Relaxed point defects in RuMg8Tl3F27N6H24 (P1)

Each is one defect in a periodic cell, named by the atoms that it adds and removes. Nearby atoms may have rearranged, and its site needn't be the most stable one. Unless it was free, the lattice is the bulk crystal's, which may come from another functional.

One interstitial N atom (F27H24Mg8N7RuTl3, charge -3), loosely relaxed in r2SCAN:
70
Lattice="-9.0934 0.008 0.0005 -3.6351 -2.379 -7.9979 -3.6303 -8.3474 0.0042" pbc="T T T"
F -5.551 -6.61 -7.982
N -8.2 -7.354 -7.628
H -9.217 -7.35 -7.544
H -12.237 -6.158 -7.529
H -7.839 -6.425 -7.429
F -10.813 -8.062 -7.107
F -4.524 -4.316 -7.086
Mg -8.864 -4.073 -7.078
H -7.803 -8.055 -6.954
N -11.685 -2.562 -6.896
Tl -13.846 -9.09 -6.652
F -7.158 -4.849 -6.597
H -11.689 -3.293 -6.159
Mg -5.414 -5.684 -6.147
F -9.807 -5.645 -6.136
Tl -5.847 -2.109 -6.041
F -7.308 -8.942 -5.947
F -12.677 -6.364 -5.719
F -8.996 -3.03 -5.384
Mg -10.896 -7.133 -5.299
F -6.328 -6.934 -4.992
H -8.744 -5.48 -4.804
F -9.162 -7.839 -4.655
H -3.685 -4.165 -4.581
N -11.813 -3.875 -4.628
F -11.785 -8.705 -4.465
F -5.51 -4.5 -4.386
H -11.255 -4.627 -4.255
Mg -7.294 -8.605 -4.158
H -7.303 -4.82 -4.22
F -5.474 -9.495 -3.99
N -8.191 -5.261 -3.962
H -11.707 -3.062 -4.039
H -5.176 -6.904 -3.904
Mg -9.021 -1.996 -3.743
F -10.848 -6.184 -3.486
H -7.988 -6.126 -3.455
F -4.551 -1.897 -3.475
H -12.871 -7.652 -3.387
H -8.738 -4.634 -3.363
N -4.46 -6.932 -3.164
H -9.767 -8.045 -3.054
H -4.002 -6.022 -3.081
F -7.23 -2.701 -3.039
F -7.466 -7.567 -2.585
F -9.91 -3.592 -2.623
Mg -5.406 -3.515 -2.628
H -6.796 -1.102 -2.429
H -4.912 -7.134 -2.258
N -10.082 -8.51 -2.196
F -3.669 -4.551 -2.206
F -9.173 -0.982 -2.138
F -6.496 -5.01 -1.772
H -10.843 -7.985 -1.746
Mg -10.931 -5.174 -1.744
H -9.327 -8.608 -1.517
F -9.164 -5.911 -1.298
Tl -2.568 -1.742 -1.274
F -11.871 -6.729 -0.968
H -9.01 -3.22 -1.049
F -5.651 -7.326 -0.865
H -7.611 -4.07 -0.865
F -4.904 -2.767 -0.904
Mg -7.421 -6.627 -0.846
H -4.3 -5.2 -0.587
N -8.241 -3.404 -0.409
H -7.678 -2.513 -0.242
F -6.689 -1.506 -0.18
Ru -0.251 -0.123 -0.07
F -8.111 -8.34 -0.008

One interstitial N atom (F27H24Mg8N7RuTl3, charge +2, atomic moments summing to 1 μB), loosely relaxed in r2SCAN:
70
Lattice="-9.0934 0.008 0.0005 -3.6351 -2.379 -7.9979 -3.6303 -8.3474 0.0042" pbc="T T T"
Ru -12.7 -2.565 -7.88
F -10.765 -3.224 -7.559
N -8.177 -7.272 -7.526
H -9.165 -7.511 -7.38
H -12.056 -5.934 -7.425
F -10.898 -8.135 -7.087
H -7.584 -7.972 -7.085
H -7.96 -6.363 -7.109
Mg -9.024 -3.997 -7.126
F -4.241 -4.21 -6.983
F -7.201 -4.739 -6.73
Tl -13.546 -8.9 -6.626
F -7.15 -9.954 -6.195
Mg -5.482 -5.673 -6.213
F -9.918 -5.567 -6.166
F -12.711 -6.4 -5.795
Tl -6.446 -2.119 -5.662
H -12.244 -4.183 -5.597
F -9.045 -2.961 -5.375
F -6.385 -7.22 -5.331
Mg -10.871 -7.127 -5.299
H -10.841 -3.406 -5.123
F -9.081 -8.04 -4.858
H -8.78 -5.48 -4.87
N -11.7 -3.859 -4.797
F -5.529 -4.546 -4.524
F -11.817 -8.727 -4.386
Mg -7.245 -8.733 -4.338
H -7.283 -4.955 -4.283
H -11.44 -4.685 -4.241
H -3.173 -3.215 -4.247
H -5.234 -6.902 -4.032
N -8.196 -5.35 -4.033
F -1.809 -1.181 -3.936
H -12.886 -7.567 -3.56
H -8.033 -6.249 -3.57
F -4.483 -2.054 -3.571
Mg -9.117 -2.015 -3.622
F -10.942 -6.135 -3.504
H -8.676 -4.714 -3.391
N -4.557 -6.959 -3.265
F -7.269 -2.659 -3.165
H -9.551 -8.23 -3.11
H -4.195 -6.026 -3.038
F -7.347 -7.707 -2.665
Mg -5.536 -3.613 -2.703
F -9.96 -3.533 -2.661
H -5.042 -7.325 -2.45
H -6.74 -1.135 -2.391
N -9.99 -8.54 -2.236
F -3.702 -4.464 -2.196
H -10.737 -7.889 -2.001
F -6.583 -5.052 -1.907
Mg -10.912 -5.043 -1.798
F -9.003 -1.095 -1.605
H -9.302 -8.551 -1.473
Tl -2.883 -1.839 -1.413
F -9.246 -5.917 -1.312
Mg -7.486 -6.605 -0.984
H -8.408 -4.327 -0.902
H -8.548 -2.69 -0.865
F -5.41 -2.618 -0.908
F -11.991 -6.953 -0.788
F -5.583 -6.898 -0.782
H -4.337 -4.853 -0.532
H -7.097 -3.39 -0.459
N -8.115 -3.486 -0.403
F -8.16 -8.332 -0.078
N -5.293 -8.288 -0.015
F -1.878 -4.163 -0.021

F in place of one H atom (F28H23Mg8N6RuTl3, charge -5, atomic moments summing to 0.9 μB), relaxed in r2SCAN:
69
Lattice="-9.0934 0.008 0.0005 -3.6351 -2.379 -7.9979 -3.6303 -8.3474 0.0042" pbc="T T T"
F -14.445 -6.501 -7.931
Ru -4.607 -2.625 -7.774
N -8.08 -7.398 -7.552
H -12.111 -5.218 -7.553
H -9.097 -7.476 -7.544
F -10.678 -3.252 -7.533
F -10.836 -8.034 -7.278
H -7.681 -8.222 -7.061
H -7.794 -6.53 -7.096
Mg -9.029 -4.052 -7.133
Tl -13.857 -9.07 -6.909
F -7.28 -4.939 -6.661
F -13.129 -4.334 -6.623
F -7.144 -9.459 -6.203
F -9.884 -5.706 -6.186
Mg -5.328 -5.698 -6.162
Tl -6.462 -2.261 -6.041
F -12.652 -6.587 -5.752
Mg -10.855 -7.3 -5.427
F -9.141 -3.188 -5.364
F -6.268 -7.191 -5.317
H -10.814 -4.402 -5.003
F -9.075 -8.093 -4.893
H -8.703 -5.545 -4.898
H -12.408 -4.301 -4.853
F -11.887 -8.723 -4.512
F -4.521 -2.602 -4.452
F -5.571 -4.809 -4.425
Mg -7.444 -9.101 -4.26
H -7.187 -5.036 -4.316
N -11.542 -4.152 -4.346
H -11.498 -3.143 -4.273
N -8.111 -5.426 -4.073
F -10.934 -1.293 -4.071
H -5.262 -7.174 -3.895
Mg -8.989 -2.059 -3.786
F -10.684 -6.446 -3.663
H -7.921 -6.34 -3.636
H -12.835 -7.692 -3.47
H -4.136 -6.067 -3.427
H -8.573 -4.805 -3.401
N -4.469 -7.012 -3.257
F -7.153 -2.629 -3.117
H -10.054 -7.858 -2.852
F -7.211 -7.552 -2.814
Mg -5.371 -3.363 -2.77
F -9.632 -3.643 -2.715
F -4.606 -1.418 -2.542
H -4.774 -7.068 -2.263
Mg -11.008 -5.006 -2.311
H -6.897 -1.018 -2.327
F -3.854 -4.442 -2.16
F -9.023 -1.127 -2.129
N -10.245 -8.43 -2.026
F -6.538 -4.926 -1.932
H -11.004 -7.959 -1.518
H -9.402 -8.498 -1.449
F -9.067 -5.851 -1.438
F -11.675 -6.406 -1.15
Tl -2.446 -1.825 -1.214
Mg -7.29 -6.568 -1.077
H -8.48 -2.435 -1.147
F -5.405 -6.941 -0.88
H -8.602 -4.056 -0.731
F -5.5 -2.803 -0.713
H -4.135 -5.001 -0.533
N -8.168 -3.166 -0.485
H -7.144 -3.234 -0.544
F -8.207 -8.277 -0.21

F in place of one Tl atom (F28H24Mg8N6RuTl2, charge -4), loosely relaxed in r2SCAN:
69
Lattice="-9.0934 0.008 0.0005 -3.6351 -2.379 -7.9979 -3.6303 -8.3474 0.0042" pbc="T T T"
F -14.527 -6.612 -7.933
H -12.148 -5.421 -7.57
Ru -4.787 -2.61 -7.619
H -9.138 -7.474 -7.509
N -8.116 -7.416 -7.545
F -10.612 -3.29 -7.528
F -10.874 -7.984 -7.191
Mg -8.901 -4.017 -7.181
H -7.735 -8.246 -7.059
H -7.793 -6.541 -7.115
Tl -13.824 -9.167 -6.846
F -4.204 -4.406 -6.783
F -7.284 -4.983 -6.58
Mg -5.443 -5.704 -6.171
F -9.888 -5.634 -6.201
F -7.191 -9.582 -6.132
Tl -6.482 -2.159 -5.809
F -12.728 -6.499 -5.697
H -12.412 -3.923 -5.629
Mg -10.899 -7.146 -5.364
F -9.186 -3.126 -5.331
F -6.355 -7.162 -5.2
H -10.874 -3.381 -5.188
H -8.703 -5.501 -4.875
F -9.088 -7.918 -4.794
N -11.768 -3.742 -4.833
F -11.845 -8.58 -4.382
F -5.479 -4.663 -4.387
H -11.564 -4.629 -4.355
Mg -7.228 -8.78 -4.328
H -7.26 -4.907 -4.227
H -3.101 -3.085 -4.185
F -14.483 -9.528 -4.079
N -8.17 -5.332 -4.016
H -5.279 -6.947 -3.706
Mg -9.027 -1.994 -3.671
H -12.85 -7.608 -3.583
F -10.863 -6.029 -3.638
H -7.999 -6.22 -3.529
F -4.453 -2.018 -3.504
H -8.714 -4.699 -3.42
H -9.725 -8.267 -3.107
N -4.477 -7.068 -3.088
F -7.224 -2.81 -3.018
H -4.112 -6.154 -2.811
F -9.912 -3.601 -2.767
F -7.38 -7.613 -2.724
Mg -5.436 -3.555 -2.662
N -10.063 -8.482 -2.164
H -4.762 -7.551 -2.227
F -3.659 -4.441 -2.244
H -7.018 -0.976 -2.192
F -8.87 -1.13 -2.004
F -6.471 -5.037 -1.862
H -10.684 -7.725 -1.8
Mg -10.861 -4.973 -1.778
H -9.276 -8.596 -1.516
F -9.039 -5.78 -1.368
F -11.604 -6.577 -1.088
H -8.539 -2.38 -1.091
Mg -7.31 -6.652 -0.953
H -8.413 -4.079 -0.892
F -5.389 -2.686 -0.861
F -2.271 -1.35 -0.885
F -5.467 -6.982 -0.748
H -4.187 -5.058 -0.524
N -8.148 -3.171 -0.515
H -7.129 -3.087 -0.522
F -8.237 -8.252 -0.126

F in place of one Tl atom (F28H24Mg8N6RuTl2, charge -3, atomic moments summing to 1 μB), loosely relaxed in r2SCAN:
69
Lattice="-9.0934 0.008 0.0005 -3.6351 -2.379 -7.9979 -3.6303 -8.3474 0.0042" pbc="T T T"
F -14.539 -6.602 -7.937
Ru -4.689 -2.607 -7.693
N -8.12 -7.357 -7.573
H -12.123 -5.462 -7.556
H -9.139 -7.446 -7.507
F -10.641 -3.257 -7.49
F -10.846 -8.04 -7.158
Mg -8.929 -4.01 -7.173
H -7.701 -8.177 -7.114
H -7.807 -6.483 -7.138
Tl -13.817 -9.123 -6.835
F -4.201 -4.397 -6.768
F -7.261 -4.904 -6.579
F -7.313 -9.636 -6.175
Mg -5.445 -5.719 -6.173
F -9.889 -5.621 -6.19
F -12.73 -6.516 -5.704
Tl -6.455 -2.164 -5.725
H -12.373 -3.974 -5.609
Mg -10.904 -7.153 -5.355
F -9.093 -3.059 -5.338
F -6.383 -7.187 -5.228
H -10.852 -3.381 -5.219
H -8.712 -5.508 -4.872
F -9.115 -7.961 -4.798
N -11.718 -3.766 -4.83
F -11.848 -8.665 -4.436
F -5.5 -4.64 -4.412
Mg -7.26 -8.784 -4.337
H -11.48 -4.643 -4.346
H -7.261 -4.94 -4.217
H -3.051 -3.112 -4.18
F -14.528 -9.543 -4.086
N -8.178 -5.35 -4.01
H -5.281 -6.975 -3.744
H -12.858 -7.631 -3.582
F -10.872 -6.064 -3.624
Mg -9.094 -2.001 -3.634
F -4.487 -2.038 -3.555
H -8.022 -6.243 -3.526
H -8.712 -4.712 -3.411
H -9.732 -8.243 -3.068
N -4.469 -7.044 -3.128
F -7.242 -2.789 -3.085
H -4.093 -6.11 -2.946
F -9.931 -3.611 -2.758
F -7.387 -7.636 -2.714
Mg -5.45 -3.553 -2.666
F -3.667 -4.44 -2.253
H -4.749 -7.435 -2.22
H -7.031 -0.967 -2.178
N -10.068 -8.479 -2.13
F -8.891 -1.122 -1.988
F -6.475 -5.031 -1.858
Mg -10.876 -4.997 -1.768
H -10.682 -7.724 -1.747
H -9.277 -8.622 -1.497
F -9.049 -5.795 -1.344
H -8.531 -2.399 -1.071
F -11.625 -6.597 -1.049
Mg -7.306 -6.644 -0.962
H -8.417 -4.096 -0.895
F -5.404 -2.654 -0.872
F -2.251 -1.335 -0.812
F -5.448 -6.994 -0.746
H -4.217 -4.974 -0.563
N -8.138 -3.192 -0.51
H -7.118 -3.115 -0.529
F -8.18 -8.245 -0.04

N in place of one Mg atom (F27H24Mg7N7RuTl3, charge +1), loosely relaxed in r2SCAN:
69
Lattice="-9.0934 0.008 0.0005 -3.6351 -2.379 -7.9979 -3.6303 -8.3474 0.0042" pbc="T T T"
Ru -12.733 -2.492 -7.933
H -9.089 -7.349 -7.755
F -5.347 -6.484 -7.696
H -12.418 -5.787 -7.655
N -8.074 -7.317 -7.65
F -10.943 -3.225 -7.461
F -10.917 -8.189 -7.262
H -7.753 -8.135 -7.126
H -7.808 -6.46 -7.149
Mg -9.049 -3.977 -7.094
F -4.521 -3.979 -6.958
Tl -13.741 -8.791 -6.66
F -7.293 -4.787 -6.636
F -7.28 -9.703 -6.2
F -9.959 -5.572 -6.166
Mg -5.489 -5.555 -6.055
Tl -6.39 -2.207 -5.719
Mg -10.852 -7.222 -5.586
F -12.615 -6.258 -5.64
H -11.373 -3.33 -5.536
F -9.05 -2.863 -5.433
F -6.385 -7.131 -5.199
H -8.731 -5.52 -4.871
H -12.099 -4.705 -4.944
F -9.138 -7.921 -4.848
N -11.776 -3.758 -4.7
Mg -7.285 -8.73 -4.351
F -11.803 -8.565 -4.448
F -5.591 -4.519 -4.396
H -3.469 -3.197 -4.359
H -7.298 -4.891 -4.263
F -5.441 -9.454 -4.04
N -8.209 -5.294 -4.016
H -11.051 -3.779 -3.963
H -5.382 -6.869 -3.733
Mg -9.083 -1.84 -3.694
H -12.91 -7.393 -3.602
F -4.566 -2.008 -3.575
H -8.027 -6.151 -3.485
H -8.746 -4.602 -3.47
H -9.652 -8.216 -3.121
N -4.568 -6.909 -3.109
F -10.745 -6.047 -3.102
F -7.272 -2.646 -3.141
H -4.269 -5.957 -2.821
F -9.815 -3.398 -2.847
F -7.356 -7.704 -2.663
Mg -5.598 -3.579 -2.596
H -6.727 -1.202 -2.438
H -4.815 -7.448 -2.28
N -10.021 -8.595 -2.24
F -3.9 -4.42 -2.243
H -10.808 -8.032 -1.911
N -10.572 -5.554 -1.795
F -6.528 -5.224 -1.736
F -9.087 -1.065 -1.736
H -9.281 -8.621 -1.525
F -9.223 -5.978 -1.536
Tl -2.656 -2.243 -1.368
H -8.875 -3.233 -1.322
F -12.101 -7.018 -0.981
Mg -7.138 -6.925 -0.903
F -5.588 -2.585 -0.836
H -7.809 -4.33 -0.674
H -4.019 -4.91 -0.601
N -8.245 -3.416 -0.526
H -7.476 -2.741 -0.504
F -5.434 -7.724 -0.44
F -8.243 -8.359 -0.1

N in place of one Tl atom (F27H24Mg8N7RuTl2, charge -3, atomic moments summing to 0.8 μB), loosely relaxed in r2SCAN:
69
Lattice="-9.0934 0.008 0.0005 -3.6351 -2.379 -7.9979 -3.6303 -8.3474 0.0042" pbc="T T T"
F -14.51 -6.572 -7.905
H -9.133 -7.475 -7.5
N -8.109 -7.439 -7.536
H -12.083 -5.507 -7.494
F -10.606 -3.266 -7.443
Mg -8.848 -4.001 -7.2
F -10.826 -8.025 -7.141
H -7.783 -6.559 -7.118
H -7.738 -8.262 -7.023
Tl -13.896 -9.136 -6.811
F -4.349 -4.289 -6.842
F -7.262 -5.002 -6.509
F -9.868 -5.608 -6.171
Mg -5.426 -5.734 -6.109
F -7.329 -9.562 -6.037
Tl -6.265 -2.161 -5.84
F -12.679 -6.419 -5.716
H -12.435 -3.878 -5.612
H -10.877 -3.375 -5.389
F -8.958 -3.014 -5.381
Mg -10.872 -7.125 -5.332
F -6.312 -7.175 -5.128
H -8.686 -5.489 -4.865
N -11.71 -3.715 -4.899
F -9.101 -7.897 -4.734
F -11.809 -8.667 -4.466
H -11.469 -4.598 -4.425
F -5.459 -4.607 -4.411
Mg -7.23 -8.766 -4.257
H -7.26 -4.897 -4.189
H -2.945 -3.035 -4.216
F -14.472 -9.531 -4.05
N -8.166 -5.331 -3.993
H -5.22 -6.992 -3.72
Mg -9.036 -2.005 -3.67
F -10.886 -6.006 -3.625
H -12.811 -7.643 -3.463
H -8 -6.226 -3.521
F -4.482 -2.019 -3.524
H -8.72 -4.71 -3.394
F -7.208 -2.803 -3.159
H -9.728 -8.275 -3.083
N -4.419 -7.006 -3.082
H -4.028 -6.064 -2.99
F -9.902 -3.583 -2.787
F -7.371 -7.603 -2.66
Mg -5.421 -3.534 -2.65
F -3.659 -4.432 -2.263
N -10.066 -8.432 -2.128
H -4.717 -7.308 -2.146
H -7.134 -0.841 -2.111
F -8.836 -1.128 -2.002
H -10.591 -7.605 -1.774
F -6.407 -5.064 -1.829
Mg -10.884 -4.925 -1.766
H -9.283 -8.619 -1.498
F -9.054 -5.716 -1.342
F -11.627 -6.547 -1.053
N -2.839 -1.758 -1.145
H -8.515 -2.397 -1.001
Mg -7.34 -6.58 -0.938
H -8.429 -4.087 -0.86
F -5.486 -2.69 -0.847
F -5.515 -7.191 -0.658
H -4.173 -5.098 -0.514
N -8.125 -3.196 -0.46
H -7.1 -3.122 -0.498
Ru -1.766 -0.861 -0.291
F -8.248 -8.136 -0.037

Mg in place of one F atom (F26H24Mg9N6RuTl3, charge -3), loosely relaxed in r2SCAN:
69
Lattice="-9.0934 0.008 0.0005 -3.6351 -2.379 -7.9979 -3.6303 -8.3474 0.0042" pbc="T T T"
Ru -4.936 -2.742 -7.806
H -9.173 -7.605 -7.501
N -8.144 -7.616 -7.512
H -12.146 -5.748 -7.483
F -10.871 -7.866 -7.313
F -10.731 -3.3 -7.326
H -7.835 -8.52 -7.129
Mg -9.066 -4.158 -7.097
H -7.786 -6.811 -6.986
Tl -13.749 -9.16 -6.736
F -7.408 -5.136 -6.7
F -4.104 -4.32 -6.668
Mg -5.484 -5.691 -6.247
Tl -6.877 -2.014 -6.218
F -9.973 -5.658 -6.13
F -7.118 -9.87 -5.763
F -12.738 -6.561 -5.787
H -11.663 -3.662 -5.768
Mg -10.918 -7.219 -5.345
F -6.372 -7.189 -5.259
F -9.067 -3.247 -5.175
Mg -4.7 -3.064 -5.241
H -8.66 -5.556 -4.851
F -9.092 -7.918 -4.832
N -11.446 -3.809 -4.768
H -10.401 -3.724 -4.78
H -11.672 -4.753 -4.436
Mg -7.266 -8.682 -4.289
H -7.202 -4.837 -4.316
F -11.846 -8.574 -4.222
H -11.753 -3.085 -4.11
F -14.463 -9.499 -3.957
N -8.094 -5.33 -4.029
H -5.261 -6.994 -3.892
F -10.921 -6.097 -3.608
Mg -9.022 -1.947 -3.563
F -4.723 -1.913 -3.616
H -12.856 -7.567 -3.465
H -7.849 -6.191 -3.536
H -8.633 -4.72 -3.408
N -4.528 -6.945 -3.185
H -9.829 -8.122 -3.053
H -4.198 -5.978 -3.12
F -7.291 -2.68 -2.974
F -7.392 -7.615 -2.706
F -9.902 -3.641 -2.672
Mg -5.538 -3.564 -2.591
H -6.917 -1.092 -2.354
N -10.174 -8.502 -2.171
H -4.895 -7.191 -2.249
F -3.745 -4.542 -2.191
F -6.573 -5.044 -1.917
H -10.92 -7.896 -1.773
Mg -10.927 -5.119 -1.8
F -9.079 -1.11 -1.848
H -9.406 -8.551 -1.485
F -9.141 -5.86 -1.378
Tl -2.762 -1.812 -1.323
F -11.715 -6.664 -1.01
Mg -7.403 -6.588 -1.008
H -8.537 -4.066 -0.992
F -5.567 -7.036 -0.867
H -8.647 -2.384 -0.857
F -5.57 -2.748 -0.801
H -4.185 -5.184 -0.485
N -8.234 -3.253 -0.459
H -7.214 -3.18 -0.519
F -8.374 -8.381 -0.305
F -10.898 -4.199 0

Mg in place of one F atom (F26H24Mg9N6RuTl3, charge -2, atomic moments summing to 0.9 μB), loosely relaxed in r2SCAN:
69
Lattice="-9.0934 0.008 0.0005 -3.6351 -2.379 -7.9979 -3.6303 -8.3474 0.0042" pbc="T T T"
F -14.522 -6.592 -7.901
Ru -4.707 -2.548 -7.845
F -10.613 -3.185 -7.673
H -12.115 -5.61 -7.484
N -8.041 -7.355 -7.391
H -9.059 -7.438 -7.315
F -10.775 -7.874 -7.179
H -7.618 -8.217 -7.002
Mg -9.062 -4.155 -7.036
H -7.722 -6.522 -6.895
F -4.216 -4.322 -6.819
F -7.305 -4.939 -6.5
Tl -13.667 -8.778 -6.273
Tl -6.647 -2.14 -6.168
F -7.09 -9.518 -6.057
F -9.989 -5.567 -6.099
Mg -5.438 -5.606 -6.136
F -12.687 -6.441 -5.697
H -12.42 -3.895 -5.633
Mg -10.865 -7.121 -5.306
F -6.322 -7.113 -5.161
F -9.3 -3.112 -5.242
H -10.922 -3.331 -5.078
F -9.082 -7.86 -4.783
H -8.763 -5.518 -4.79
N -11.829 -3.723 -4.797
F -11.85 -8.643 -4.408
F -5.453 -4.625 -4.409
Mg -7.296 -8.755 -4.318
H -11.632 -4.608 -4.322
H -7.326 -4.836 -4.24
H -3.231 -3.084 -4.176
N -8.189 -5.315 -3.971
F -14.497 -9.496 -3.931
H -5.253 -6.959 -3.777
F -10.872 -6.069 -3.553
Mg -9.097 -2.069 -3.566
F -4.542 -2.061 -3.605
H -12.859 -7.667 -3.489
H -7.932 -6.186 -3.494
H -3.978 -6.037 -3.254
H -8.728 -4.712 -3.345
H -9.763 -8.14 -3.176
N -4.42 -6.95 -3.185
F -7.259 -2.828 -3.171
H -6.557 -1.396 -3.102
F -7.296 -7.57 -2.72
Mg -5.434 -3.626 -2.679
F -9.931 -3.621 -2.627
N -10.029 -8.886 -2.52
H -4.682 -7.074 -2.19
F -3.675 -4.485 -2.177
H -11.001 -8.815 -2.097
F -6.552 -5.021 -1.954
F -8.838 -1.045 -1.959
H -5.581 -0.812 -1.906
Mg -10.934 -5.031 -1.738
F -9.043 -5.977 -1.309
F -11.401 -6.767 -0.988
Tl -3.102 -1.343 -0.992
Mg -7.077 -6.528 -0.927
H -8.555 -4.105 -0.896
H -8.583 -2.421 -0.927
F -5.167 -6.734 -0.831
F -5.613 -2.893 -0.774
H -7.167 -3.245 -0.557
Mg -9.791 -7.672 -0.544
N -8.196 -3.259 -0.465
H -4.174 -4.886 -0.383

Mg in place of one N atom (F27H24Mg9N5RuTl3, charge +2, atomic moments summing to 1 μB), loosely relaxed in r2SCAN:
69
Lattice="-9.0934 0.008 0.0005 -3.6351 -2.379 -7.9979 -3.6303 -8.3474 0.0042" pbc="T T T"
F -10.893 -3.243 -7.639
H -9.174 -7.435 -7.475
N -8.156 -7.329 -7.442
H -12.031 -5.844 -7.449
F -10.923 -8.049 -7.201
Mg -9.105 -4.031 -7.173
H -7.926 -6.436 -6.988
H -7.757 -8.135 -6.925
F -4.569 -4.089 -6.927
Tl -13.867 -8.997 -6.702
F -7.311 -4.83 -6.667
Mg -5.571 -5.652 -6.301
F -9.973 -5.544 -6.173
F -7.297 -9.486 -6.04
Tl -6.178 -2.149 -5.876
H -12.511 -3.908 -5.763
F -12.758 -6.297 -5.674
H -11.164 -2.985 -5.58
F -9.095 -3.014 -5.483
Mg -10.795 -7.13 -5.444
F -6.232 -7.098 -5.15
N -11.814 -3.581 -5.069
H -8.71 -5.529 -4.857
F -9.105 -7.896 -4.768
H -11.254 -4.345 -4.683
F -11.81 -8.586 -4.591
F -5.367 -4.656 -4.365
Mg -7.199 -8.677 -4.305
H -3.18 -3.027 -4.341
H -7.322 -4.853 -4.219
N -8.164 -5.386 -3.999
F -10.871 -1.271 -4.017
Mg -3.965 -5.875 -3.798
F -11.148 -6.099 -3.659
Mg -9.185 -2.331 -3.732
H -7.893 -6.287 -3.588
F -4.468 -1.991 -3.516
H -12.095 -8.696 -3.444
H -8.733 -4.871 -3.324
H -5.163 -7.299 -3.181
F -7.276 -2.852 -3.186
H -9.596 -8.234 -3.127
H -4.566 -7.454 -2.738
F -10.034 -3.702 -2.712
Mg -5.446 -3.447 -2.672
F -7.332 -7.671 -2.603
F -8.808 -0.824 -2.519
F -3.708 -4.544 -2.383
H -6.733 -1.156 -2.357
N -9.922 -8.592 -2.216
H -10.605 -7.955 -1.786
F -6.18 -5.284 -1.835
Mg -10.939 -5.154 -1.753
H -9.128 -8.705 -1.58
F -9.164 -5.877 -1.391
H -5.647 -6.123 -1.34
Tl -2.417 -1.612 -1.281
F -11.894 -6.763 -1.189
H -8.64 -3.99 -1.009
F -5.523 -2.709 -0.88
Mg -7.585 -6.782 -0.829
F -5.561 -7.108 -0.662
H -7.212 -3.165 -0.6
H -8.66 -2.332 -0.624
H -4.14 -4.915 -0.389
N -8.225 -3.253 -0.435
Ru -3.743 -8.377 -0.128
F -4.555 -0.09 -0.057
F -1.893 -4.203 -0.035

Tl in place of one N atom (F27H24Mg8N5RuTl4, charge -1, atomic moments summing to 0.6 μB), loosely relaxed in r2SCAN:
69
Lattice="-9.0934 0.008 0.0005 -3.6351 -2.379 -7.9979 -3.6303 -8.3474 0.0042" pbc="T T T"
Ru -7.356 -10.712 -7.987
H -9.28 -7.478 -7.647
F -10.963 -3.232 -7.59
N -8.274 -7.378 -7.484
H -7.86 -8.308 -7.388
H -12.178 -5.851 -7.429
F -10.975 -8.123 -7.111
F -4.596 -4.051 -7.053
Mg -9.177 -4 -7.131
F -7.318 -4.783 -6.754
Tl -13.733 -8.952 -6.703
H -8.136 -6.862 -6.582
Mg -5.52 -5.619 -6.204
F -10.141 -5.53 -6.239
F -7.321 -9.679 -6.123
F -12.745 -6.354 -5.844
Tl -6.421 -2.251 -5.792
H -12.482 -3.908 -5.746
F -9.415 -2.856 -5.437
F -6.111 -7.328 -5.343
Mg -10.975 -7.169 -5.342
H -11.04 -3.285 -5.156
H -8.163 -6.585 -5.148
N -11.927 -3.734 -4.903
F -9.36 -8.254 -4.757
F -5.295 -4.543 -4.457
H -7.498 -3.699 -4.547
F -11.943 -8.754 -4.444
Mg -7.368 -8.725 -4.369
H -11.735 -4.628 -4.44
H -3.379 -3.135 -4.281
Tl -8.48 -5.14 -4.101
H -5.007 -7.215 -3.931
F -1.924 -1.176 -3.928
F -11.07 -6.103 -3.584
H -6.301 -5.818 -3.621
Mg -9.194 -1.983 -3.567
F -4.575 -2.045 -3.513
H -6.68 -6.38 -3.337
H -12.671 -7.574 -3.192
H -9.771 -8.179 -3.054
N -4.439 -7.05 -3.09
H -4.221 -6.054 -2.995
F -7.325 -2.517 -2.793
F -7.452 -7.861 -2.562
Mg -5.571 -3.553 -2.616
F -10.191 -3.471 -2.636
H -4.943 -7.353 -2.248
F -3.757 -4.403 -2.158
H -6.872 -1.08 -2.242
N -10.097 -8.479 -2.128
H -10.792 -7.83 -1.752
Mg -10.988 -5.081 -1.785
F -9.214 -1.02 -1.803
F -6.477 -5.023 -1.581
H -9.307 -8.515 -1.48
F -9.18 -5.876 -1.325
Tl -2.802 -1.767 -1.305
F -11.869 -6.691 -0.961
Mg -7.397 -6.685 -0.891
H -8.548 -4.177 -0.942
F -5.503 -2.596 -0.842
H -8.732 -2.517 -0.811
F -5.585 -7.466 -0.572
H -7.265 -3.22 -0.491
N -8.277 -3.343 -0.415
H -4.218 -4.512 -0.28
F -8.276 -8.339 -0.011
F -1.901 -4.167 -0.004
